Relaxed crystal structures

La3V2N6 (I4/mmm), relaxed in PBE:
{"group": "I4/mmm", "cell": {"a": 3.908, "c": 20.051}, "sites": [["La", "2a", 0, 0, 0], ["La", "4e", 0, 0, 0.1774], ["V", "4e", 0, 0, 0.3966], ["N", "4e", 0, 0, 0.3068], ["N", "8g", 0, 0.5, 0.087]]}

Sc3GaN (Pm-3m), relaxed in PBE:
{"group": "Pm-3m", "cell": {"a": 4.385}, "sites": [["Sc", "3c", 0, 0.5, 0.5], ["Ga", "1a", 0, 0, 0], ["N", "1b", 0.5, 0.5, 0.5]]}
